Relaxed structures from a DFT study of the gas-phase protolysis MoO2Br2 + HCOOH → MoO2(HCOO)Br + HBr

They can include metastable forms and fragments. Learned potentials proposed many of the starting structures.

A free molecule (1 Br, 1 C, 1 H, 1 Mo and 4 O atoms, singlet), relaxed in ωB97X-D3(BJ):
8
pbc="F F F"
Mo 0.289 0.35 0.845
Br -1.261 2.015 1.638
O 1.747 1.134 0.799
O 0.346 -0.775 2.06
O -1.041 0.178 -0.871
C -0.293 -0.703 -1.382
H -0.532 -1.173 -2.352
O 0.745 -1.025 -0.737

The reactants' complex (2 Br, 1 C, 2 H, 1 Mo and 4 O atoms, singlet), relaxed in ωB97X-D3(BJ):
10
pbc="F F F"
Mo 0.462 -0.89 1.177
Br -1.793 -0.781 2.018
Br 1.223 -2.487 -0.458
O 1.158 0.626 0.98
O 1.214 -1.5 2.514
O -0.803 -0.222 -0.825
C -0.737 0.816 -1.461
H -1.368 0.994 -2.349
O 0.054 1.83 -1.199
H 0.589 1.612 -0.397
